Relaxed structures from a DFT study of B on C's site in SiC (P63mc); 4H polytype, quasi-cubic (k) C site, neutral

They can include metastable forms, forms that only their symmetry keeps from distorting, and reference structures, such as a clean host or a free molecule. Many lattices were held, and may come from another functional.

A supercell with the defect (1 B, 35 C and 36 Si atoms, net moment 1 μB), relaxed in r2SCAN:
72
Lattice="9.228 0 0 4.614 7.9917 0 0 0 10.0714" pbc="T T T"
Si 4.614 2.664 0.002
B 0 0 1.865
C 3.089 0.003 1.885
C 6.137 0.003 1.884
C 1.548 2.675 1.884
C 4.614 2.664 1.89
C 7.68 2.675 1.885
C 3.071 5.314 1.885
C 6.156 5.314 1.884
C 9.228 5.328 1.885
Si 3.076 1.776 2.522
Si 6.151 1.776 2.522
Si 9.227 1.818 2.548
Si 4.614 4.439 2.522
Si 7.692 4.441 2.521
Si 10.763 4.441 2.521
Si 6.188 7.083 2.548
Si 9.228 7.101 2.521
Si 12.267 7.083 2.548
C 3.075 1.776 4.414
C 6.152 1.775 4.414
C 9.227 1.795 4.433
C 4.614 4.441 4.414
C 7.691 4.441 4.409
C 10.764 4.441 4.409
C 6.168 7.094 4.433
C 9.227 7.102 4.409
C 12.287 7.094 4.433
Si 0 0 5.026
Si 3.081 0 5.043
Si 6.146 0 5.043
Si 1.54 2.669 5.043
Si 4.614 2.664 5.038
Si 7.687 2.669 5.043
Si 3.072 5.323 5.043
Si 6.154 5.323 5.043
Si 9.228 5.328 5.038
C 0 0 6.913
C 3.081 0 6.922
C 6.145 0 6.922
C 4.614 2.664 6.924
C 7.687 2.669 6.922
C 10.768 2.67 6.922
C 3.072 5.323 6.922
C 6.155 5.323 6.922
C 9.228 5.328 6.924
Si 1.543 0.891 7.539
Si 7.684 0.892 7.539
Si 4.613 6.209 7.539
Si 4.614 0.89 7.558
Si 3.077 3.551 7.558
Si 6.15 3.551 7.558
Si 9.227 3.552 7.554
Si 7.689 6.216 7.554
Si 10.766 6.216 7.554
C 1.551 0.896 9.415
C 4.614 0.889 9.449
C 7.676 0.896 9.415
C 3.076 3.552 9.449
C 6.151 3.552 9.45
C 9.227 3.552 9.447
C 4.614 6.2 9.415
C 7.689 6.216 9.447
C 10.766 6.216 9.447
Si 0 0 10.02
Si 3.071 0.002 10.067
Si 6.156 0.002 10.067
Si 1.536 2.659 10.067
Si 7.69 2.659 10.067
Si 3.079 5.331 10.067
Si 6.148 5.331 10.067
Si 9.228 5.328 10.068

A supercell with the defect (1 B, 127 C and 128 Si atoms, net moment 1 μB), relaxed in r2SCAN:
256
Lattice="12.304 0 0 6.152 10.6556 0 0 0 20.1428" pbc="T T T"
Si 4.609 2.661 -0.001
Si 7.689 2.662 -0.002
Si 9.226 5.326 -0.001
Si 12.302 5.327 -0.001
Si 10.764 7.99 -0.002
B 0.028 0.026 1.864
C 6.154 0.002 1.886
C 9.229 0.008 1.885
C 4.607 2.659 1.889
C 7.685 2.663 1.888
C 10.745 2.7 1.888
C 13.847 2.683 1.886
C 3.078 5.329 1.886
C 6.15 5.321 1.888
C 9.226 5.327 1.887
C 12.303 5.333 1.889
C 4.618 7.981 1.887
C 7.706 7.955 1.888
C 10.768 7.989 1.888
C 13.847 7.994 1.888
C 9.236 10.654 1.885
Si 3.064 1.773 2.522
Si 6.149 1.778 2.519
Si 9.228 1.787 2.522
Si 12.275 1.827 2.543
Si 4.613 4.436 2.519
Si 7.691 4.439 2.518
Si 13.842 4.45 2.521
Si 10.758 4.454 2.519
Si 6.159 7.093 2.523
Si 9.234 7.089 2.52
Si 12.306 7.105 2.519
Si 15.379 7.099 2.523
Si 7.711 9.709 2.548
Si 10.77 9.761 2.523
Si 13.84 9.765 2.524
Si 16.885 9.736 2.563
C 3.073 1.775 4.416
C 6.153 1.778 4.413
C 9.231 1.78 4.417
C 12.301 1.8 4.439
C 4.615 4.44 4.413
C 7.692 4.441 4.413
C 10.767 4.447 4.415
C 13.845 4.446 4.414
C 6.156 7.103 4.418
C 9.233 7.102 4.415
C 12.309 7.108 4.413
C 15.384 7.105 4.414
C 7.706 9.752 4.438
C 10.771 9.768 4.414
C 13.845 9.771 4.414
C 16.908 9.76 4.437
Si 0.008 0.008 5.031
Si 3.08 -0.001 5.045
Si 6.153 0.003 5.039
Si 9.226 0.007 5.048
Si 4.612 2.663 5.037
Si 7.69 2.666 5.039
Si 10.765 2.673 5.05
Si 13.842 2.671 5.046
Si 3.079 5.327 5.039
Si 6.153 5.326 5.039
Si 9.229 5.328 5.041
Si 12.305 5.33 5.038
Si 4.618 7.985 5.05
Si 10.768 7.992 5.039
Si 13.845 7.993 5.039
Si 7.696 7.985 5.051
C 0.001 0.001 6.923
C 3.079 0.001 6.93
C 6.153 0.001 6.925
C 9.227 0.002 6.931
C 1.54 2.667 6.931
C 4.614 2.664 6.925
C 7.689 2.664 6.926
C 10.762 2.668 6.934
C 3.077 5.328 6.926
C 6.152 5.326 6.926
C 9.227 5.327 6.928
C 12.304 5.329 6.925
C 4.616 7.989 6.932
C 7.691 7.986 6.934
C 10.767 7.992 6.925
C 13.844 7.993 6.925
Si 1.538 0.888 7.557
Si 4.614 0.888 7.558
Si 7.688 0.889 7.559
Si 10.767 0.889 7.558
Si 3.077 3.552 7.559
Si 6.15 3.55 7.557
Si 9.225 3.552 7.561
Si 12.303 3.553 7.558
Si 4.614 6.213 7.56
Si 7.689 6.212 7.561
Si 10.765 6.215 7.557
Si 13.842 6.215 7.556
Si 6.153 8.88 7.558
Si 9.228 8.878 7.558
Si 12.304 8.879 7.556
Si 15.38 8.879 7.558
C 1.536 0.887 9.449
C 4.613 0.887 9.45
C 10.764 0.887 9.45
C 6.15 3.55 9.449
C 10.764 6.214 9.449
C 13.841 6.214 9.448
C 6.15 8.878 9.45
C 12.302 8.878 9.448
C 15.378 8.878 9.449
C 7.688 0.887 9.45
C 3.075 3.551 9.45
C 9.224 3.551 9.452
C 12.302 3.551 9.45
C 4.613 6.213 9.451
C 7.687 6.212 9.452
C 9.227 8.878 9.45
Si -0.001 -0.001 10.072
Si 3.075 -0.001 10.072
Si 6.151 -0.001 10.073
Si 9.227 0 10.072
Si 1.537 2.664 10.072
Si 4.613 2.663 10.074
Si 7.688 2.663 10.074
Si 10.765 2.664 10.073
Si 3.075 5.327 10.073
Si 6.151 5.326 10.074
Si 9.227 5.327 10.074
Si 12.303 5.328 10.072
Si 4.614 7.991 10.072
Si 7.689 7.99 10.073
Si 10.766 7.991 10.072
Si 13.841 7.991 10.072
C 0 0 11.958
C 3.076 0 11.958
C 6.152 0 11.958
C 9.227 0 11.958
C 1.538 2.664 11.958
C 4.614 2.664 11.96
C 7.689 2.664 11.96
C 10.766 2.664 11.958
C 3.076 5.328 11.959
C 6.152 5.327 11.96
C 9.228 5.328 11.959
C 12.304 5.328 11.958
C 4.614 7.991 11.958
C 7.69 7.991 11.958
C 10.767 7.991 11.958
C 13.842 7.991 11.958
Si 3.077 1.777 12.589
Si 6.153 1.776 12.59
Si 9.228 1.777 12.589
Si 12.305 1.777 12.587
Si 4.614 4.44 12.59
Si 7.691 4.44 12.59
Si 10.767 4.441 12.588
Si 13.843 4.441 12.588
Si 6.153 7.104 12.589
Si 9.23 7.104 12.588
Si 12.305 7.105 12.589
Si 15.38 7.104 12.588
Si 7.691 9.768 12.587
Si 10.767 9.768 12.588
Si 13.842 9.768 12.588
Si 16.919 9.768 12.587
C 3.078 1.778 14.481
C 6.154 1.777 14.483
C 9.23 1.778 14.481
C 12.306 1.779 14.478
C 4.616 4.441 14.483
C 7.692 4.442 14.483
C 10.768 4.444 14.48
C 13.844 4.443 14.48
C 6.154 7.105 14.481
C 9.232 7.105 14.48
C 12.306 7.106 14.482
C 15.381 7.105 14.48
C 7.693 9.769 14.478
C 10.769 9.768 14.48
C 13.843 9.769 14.48
C 16.919 9.769 14.479
Si 0.001 0.001 15.1
Si 3.079 -0.001 15.1
Si 6.153 0 15.105
Si 9.228 0 15.101
Si 4.614 2.664 15.106
Si 7.691 2.665 15.106
Si 10.767 2.667 15.101
Si 13.842 2.667 15.1
Si 3.076 5.329 15.105
Si 6.153 5.329 15.106
Si 9.23 5.329 15.105
Si 12.305 5.329 15.105
Si 4.613 7.992 15.101
Si 7.693 7.991 15.101
Si 10.768 7.992 15.105
Si 13.843 7.993 15.105
C 0 0 16.984
C 6.152 0 16.993
C 4.613 2.664 16.993
C 7.69 2.664 16.993
C 10.766 2.669 16.984
C 13.842 2.669 16.984
C 3.076 5.328 16.993
C 6.152 5.327 16.993
C 9.228 5.328 16.992
C 12.304 5.329 16.993
C 7.694 7.989 16.984
C 10.767 7.992 16.993
C 13.842 7.992 16.993
C 16.915 7.99 16.984
C 9.232 10.653 16.984
C 15.377 10.654 16.985
Si 1.544 0.892 17.605
Si 4.613 0.886 17.622
Si 7.69 0.887 17.622
Si 10.76 0.893 17.607
Si 3.074 3.552 17.622
Si 6.15 3.551 17.624
Si 9.227 3.552 17.622
Si 12.303 3.551 17.621
Si 4.613 6.215 17.622
Si 7.689 6.215 17.622
Si 10.765 6.215 17.624
Si 13.841 6.216 17.624
Si 6.153 8.872 17.608
Si 9.226 8.878 17.621
Si 12.304 8.879 17.624
Si 15.381 8.88 17.62
C 1.552 0.897 19.484
C 4.612 0.884 19.517
C 7.688 0.885 19.518
C 10.752 0.897 19.485
C 6.148 3.548 19.519
C 3.073 3.551 19.517
C 9.223 3.551 19.516
C 12.3 3.551 19.516
C 4.611 6.214 19.517
C 7.688 6.211 19.516
C 10.763 6.214 19.519
C 13.84 6.215 19.519
C 6.152 8.863 19.485
C 9.225 8.876 19.516
C 12.303 8.877 19.519
C 15.381 8.879 19.517
Si 0.001 0 20.086
Si 9.235 0.002 20.133
Si 10.763 2.663 20.14
Si 13.837 2.66 20.14
Si 3.075 5.327 20.14
Si 6.15 5.326 20.141
Si 4.62 7.994 20.134
Si 7.686 7.989 20.139
Si 13.844 7.992 20.139
Si 9.22 10.653 20.137
Si 12.303 10.654 20.138

A supercell with the defect (1 B, 35 C and 36 Si atoms, net moment 1 μB), relaxed in HSE06 with r2SCAN's correction to the forces for the k-mesh:
72
Lattice="9.2062 0 0 4.6031 7.9728 0 0 0 10.0483" pbc="T T T"
Si 4.6 2.655 0.003
B 0.009 0.005 1.856
C 3.082 0.003 1.882
C 6.127 0.004 1.879
C 1.544 2.666 1.882
C 4.602 2.657 1.887
C 7.662 2.668 1.882
C 3.068 5.303 1.879
C 6.142 5.3 1.882
C 9.207 5.315 1.881
Si 3.072 1.774 2.518
Si 6.14 1.776 2.517
Si 9.207 1.82 2.549
Si 4.608 4.43 2.517
Si 7.678 4.433 2.515
Si 10.741 4.433 2.516
Si 6.18 7.064 2.549
Si 9.209 7.086 2.516
Si 12.233 7.063 2.544
C 3.074 1.777 4.406
C 6.145 1.778 4.405
C 9.213 1.798 4.427
C 4.61 4.436 4.405
C 7.68 4.436 4.399
C 10.746 4.437 4.399
C 6.161 7.083 4.427
C 9.213 7.091 4.399
C 12.267 7.085 4.42
Si 0.004 0.004 5.014
Si 3.078 0.003 5.033
Si 6.134 0.004 5.031
Si 1.54 2.667 5.033
Si 4.606 2.661 5.027
Si 7.672 2.667 5.033
Si 3.069 5.313 5.031
Si 6.144 5.313 5.033
Si 9.209 5.319 5.027
C 0 0 6.897
C 3.076 0 6.908
C 6.132 -0.001 6.905
C 1.538 2.663 6.908
C 4.604 2.658 6.91
C 7.669 2.664 6.907
C 3.066 5.31 6.905
C 6.142 5.309 6.907
C 9.207 5.315 6.909
Si 1.537 0.886 7.522
Si 4.601 0.885 7.542
Si 7.663 0.887 7.52
Si 3.068 3.54 7.542
Si 6.134 3.54 7.543
Si 9.204 3.541 7.538
Si 4.601 6.191 7.52
Si 7.669 6.199 7.538
Si 10.739 6.199 7.536
C 1.539 0.887 9.395
C 4.596 0.881 9.429
C 7.65 0.889 9.391
C 3.062 3.537 9.429
C 6.131 3.538 9.43
C 9.2 3.538 9.426
C 4.596 6.179 9.391
C 7.665 6.196 9.426
C 10.734 6.196 9.425
Si 3.059 -0.001 10.044
Si 6.138 0 10.041
Si 1.53 2.649 10.044
Si 7.67 2.65 10.044
Si 3.069 5.315 10.041
Si 6.13 5.317 10.044
Si 9.203 5.313 10.045
Si 13.801 7.968 9.987

A supercell with the defect (1 B, 35 C and 36 Si atoms, net moment 1 μB), relaxed in PBEsol with r2SCAN's correction to the forces for the k-mesh:
72
Lattice="9.2371 0 0 4.6185 7.9995 0 0 0 10.0796" pbc="T T T"
Si 4.615 2.664 0.004
C 3.098 0.003 1.888
C 6.138 0.001 1.886
C 1.552 2.677 1.886
C 4.621 2.669 1.893
C 7.693 2.673 1.888
C 3.072 5.317 1.886
C 6.164 5.323 1.887
C 9.237 5.332 1.886
B 4.616 7.992 1.874
Si 3.085 1.78 2.524
Si 6.161 1.777 2.524
Si 4.621 4.449 2.524
Si 7.702 4.447 2.523
Si 10.776 4.446 2.523
Si 9.239 7.111 2.522
Si 12.281 7.096 2.54
Si 9.247 1.813 2.552
Si 6.197 7.105 2.551
C 3.086 1.784 4.419
C 6.166 1.783 4.418
C 9.245 1.803 4.438
C 4.626 4.453 4.418
C 7.707 4.451 4.412
C 10.782 4.451 4.412
C 6.184 7.109 4.439
C 9.244 7.115 4.412
C 12.306 7.107 4.433
Si 0.004 0.003 5.027
Si 3.09 0.004 5.049
Si 6.157 0.003 5.046
Si 1.547 2.675 5.049
Si 4.624 2.671 5.042
Si 7.699 2.676 5.047
Si 3.08 5.333 5.046
Si 6.166 5.334 5.047
Si 9.241 5.337 5.042
C 3.086 0 6.929
C 1.543 2.672 6.929
C 4.62 2.667 6.93
C 7.696 2.672 6.928
C 3.076 5.327 6.927
C 6.163 5.327 6.928
C 9.238 5.333 6.93
C 4.618 7.999 6.918
C 10.77 7.999 6.927
Si 1.542 0.888 7.547
Si 7.69 0.889 7.546
Si 4.617 6.212 7.545
Si 4.617 0.889 7.566
Si 3.079 3.551 7.566
Si 6.155 3.552 7.566
Si 9.235 3.552 7.561
Si 7.696 6.22 7.561
Si 10.775 6.22 7.56
C 1.543 0.889 9.425
C 7.675 0.89 9.423
C 4.611 6.199 9.422
C 4.61 0.885 9.458
C 3.072 3.548 9.457
C 9.23 3.549 9.455
C 6.151 3.55 9.459
C 7.69 6.217 9.455
C 10.769 6.216 9.454
Si 13.845 7.993 10.035
Si 3.069 0 10.078
Si 1.533 2.657 10.076
Si 7.695 2.657 10.077
Si 6.149 5.335 10.077
Si 9.233 5.33 10.077
Si 12.314 5.332 10.076
Si 10.775 7.999 10.076
